Relaxed crystal structures

LuRuSi (P4/nmm), relaxed in r2SCAN:
{"group": "P4/nmm", "origin": 2, "cell": {"a": 4.173, "c": 6.301}, "sites": [["Lu", "2c", 0.25, 0.25, 0.3188], ["Ru", "2a", 0.75, 0.25, 0], ["Si", "2c", 0.25, 0.25, 0.8034]]}

TmRuSi (P4/nmm), relaxed in r2SCAN:
{"group": "P4/nmm", "origin": 2, "cell": {"a": 4.185, "c": 6.335}, "sites": [["Tm", "2c", 0.25, 0.25, 0.3168], ["Ru", "2a", 0.75, 0.25, 0], ["Si", "2c", 0.25, 0.25, 0.8056]]}

YTcSi (P4/nmm), no spin, relaxed in r2SCAN:
{"group": "P4/nmm", "origin": 2, "cell": {"a": 3.981, "c": 7.231}, "sites": [["Y", "2c", 0.25, 0.25, 0.3413], ["Tc", "2a", 0.75, 0.25, 0], ["Si", "2c", 0.25, 0.25, 0.7905]]}

ThRuSi (P4/nmm), relaxed in r2SCAN:
{"group": "P4/nmm", "origin": 2, "cell": {"a": 4.204, "c": 6.979}, "sites": [["Th", "2c", 0.25, 0.25, 0.3138], ["Ru", "2a", 0.75, 0.25, 0], ["Si", "2c", 0.25, 0.25, 0.8171]]}

ThOsSi (P4/nmm), relaxed in PBE:
{"group": "P4/nmm", "origin": 2, "cell": {"a": 4.224, "c": 6.987}, "sites": [["Th", "2c", 0.25, 0.25, 0.3161], ["Os", "2a", 0.75, 0.25, 0], ["Si", "2c", 0.25, 0.25, 0.8129]]}

ThOsSi (P4/nmm), relaxed in r2SCAN:
{"group": "P4/nmm", "origin": 2, "cell": {"a": 4.225, "c": 6.989}, "sites": [["Th", "2c", 0.25, 0.25, 0.3147], ["Os", "2a", 0.75, 0.25, 0], ["Si", "2c", 0.25, 0.25, 0.8183]]}
